Relaxed structures: Fm-3m CsF(100) on Fm-3m MgO(100)

1 cell of CsF(100) on 2 of MgO(100), with [01-1] along [001]; the film is strained by −0.5% and −0.5% in the plane and +0.5% along its normal. The learned potential PET-MAD placed the film on the substrate, for up to three pairs of terminations. DFT then relaxed up to 6 Å on each side of the interface, with the rest of the substrate held and the rest of the film rigid, and the same atoms of each slab alone.

The interface (7 Cs, 7 F, 18 Mg and 18 O atoms), relaxed in r2SCAN+rVV10:
50
Lattice="2.9591 2.9591 0 -2.9591 2.9591 0 0 0 51.2" pbc="T T F"
O 1.477 1.479 6.822
Mg -0.003 2.959 6.838
Mg 2.956 2.959 6.838
O 1.477 4.438 6.822
Mg 1.477 1.479 8.926
O -0.003 2.958 8.945
O 2.956 2.959 8.945
Mg 1.477 4.439 8.926
O 1.478 1.479 11.038
Mg -0.002 2.959 11.021
Mg 2.957 2.959 11.021
O 1.478 4.438 11.038
O 0 0 13.121
Mg -1.48 1.48 13.121
Mg 1.48 1.48 13.121
O 0 2.959 13.121
Mg 0 0 15.213
O -1.48 1.48 15.213
O 1.48 1.48 15.213
Mg 0 2.959 15.213
O 0 0 17.305
Mg -1.48 1.48 17.305
Mg 1.48 1.48 17.305
O 0 2.959 17.305
Mg 0 0 19.395
O -1.48 1.48 19.408
O 1.479 1.48 19.408
Mg 0 2.959 19.417
O 0 0 21.484
Mg -1.48 1.48 21.517
Mg 1.479 1.48 21.517
O 0 2.959 21.524
Mg 0 0 23.453
O -1.48 1.48 23.674
O 1.479 1.48 23.674
Mg 0 2.959 23.849
F -0.001 2.96 26.084
Cs -0.002 0.003 26.412
Cs -0.011 2.951 29.279
F 2.948 2.952 29.368
F -0.019 2.947 32.3
Cs 2.94 2.947 32.3
Cs -0.019 2.947 35.29
F 2.94 2.947 35.29
F -0.019 2.947 38.28
Cs 2.94 2.947 38.28
Cs -0.012 2.954 41.278
F 2.938 2.953 41.348
F -0.024 2.946 44.187
Cs 2.939 2.947 44.301

The strained slab of Fm-3m CsF(100) alone (7 Cs and 7 F atoms), relaxed in r2SCAN+rVV10:
14
Lattice="2.9591 2.9591 0 -2.9591 2.9591 0 0 0 32" pbc="T T F"
Cs -0.008 0.009 6.98
F -0.013 2.969 7.097
F -0.01 5.9 9.937
Cs -0.003 2.94 10.017
F -0.019 2.933 13.019
Cs -0.019 5.891 13.019
Cs -0.019 2.933 16.009
F -0.019 5.891 16.009
F -0.019 2.933 18.999
Cs -0.019 5.891 18.999
Cs -0.012 2.94 21.997
F 2.937 2.939 22.067
F -0.024 2.932 24.906
Cs -0.02 5.892 25.02
